Relaxed crystal structures

Ta4C3P (P63/mmc), relaxed in r2SCAN+rVV10:
{"group": "P6_3/mmc", "cell": {"a": 3.202, "c": 21.896}, "sites": [["Ta", "4f", "1/3", "2/3", 0.0604], ["Ta", "4e", 0, 0, 0.1704], ["P", "2c", "1/3", "2/3", 0.25], ["C", "2a", 0, 0, 0], ["C", "4f", "2/3", "1/3", 0.1158]]}

Li3PSe4 (Pmn21), relaxed in r2SCAN+rVV10:
{"group": "Pmn2_1", "cell": {"a": 8.122, "b": 6.875, "c": 6.514}, "sites": [["Li", "4b", 0.2415, 0.3112, 0], ["Li", "2a", 0, 0.1469, 0.483], ["P", "2a", 0, 0.8157, -0.0034], ["Se", "4b", 0.2231, 0.6645, 0.8853], ["Se", "2a", 0, 0.117, 0.8802], ["Se", "2a", 0, 0.8053, 0.3363]]}

Na3PSe4 (P-421c), relaxed in r2SCAN+rVV10:
{"group": "P-42_1c", "cell": {"a": 7.214, "c": 7.326}, "sites": [["Na", "4d", 0, 0.5, 0.4396], ["Na", "2a", 0, 0, 0], ["P", "2b", 0, 0, 0.5], ["Se", "8e", 0.3068, 0.3377, 0.1738]]}

Ag3PS4 (I-42m), relaxed in r2SCAN:
{"group": "I-42m", "cell": {"a": 5.668, "c": 10.813}, "sites": [["P", "2a", 0, 0, 0], ["Ag", "2b", 0, 0, 0.5], ["Ag", "4d", 0, 0.5, 0.25], ["S", "8i", 0.2106, 0.2106, 0.1097]]}

Li3PS4 (Pna21), relaxed in r2SCAN:
{"group": "Pna2_1", "cell": {"a": 12.991, "b": 6.199, "c": 8.079}, "sites": [["Li", "4a", 0.3347, 0.3774, 0.033], ["Li", "4a", 0.3296, 0.4095, 0.4655], ["Li", "4a", 0.0068, 0.5623, 0.0519], ["P", "4a", 0.0887, 0.1571, 0.2529], ["S", "4a", 0.1506, 0.2872, 0.0431], ["S", "4a", 0.1551, 0.2635, 0.4683], ["S", "4a", 0.9387, 0.2712, 0.2598], ["S", "4a", 0.1036, 0.8297, 0.2472]]}

Ag3PS4 (I-42m), relaxed in r2SCAN+rVV10:
{"group": "I-42m", "cell": {"a": 5.637, "c": 10.734}, "sites": [["P", "2a", 0, 0, 0], ["Ag", "2b", 0, 0, 0.5], ["Ag", "4d", 0, 0.5, 0.25], ["S", "8i", 0.2116, 0.2116, 0.1101]]}

Ag3PS4 (Cm), relaxed in r2SCAN+rVV10:
{"group": "Cm", "cell": {"a": 8.397, "b": 7.714, "c": 6.592, "beta": 128.42}, "sites": [["Ag", "2a", 0, 0, 0], ["Ag", "4b", 0.0891, 0.2162, 0.459], ["P", "2a", 0.5635, 0, 0.9675], ["S", "2a", 0.266, 0, 0.8149], ["S", "2a", 0.6161, 0, 0.701], ["S", "4b", 0.203, 0.2819, 0.1984]]}
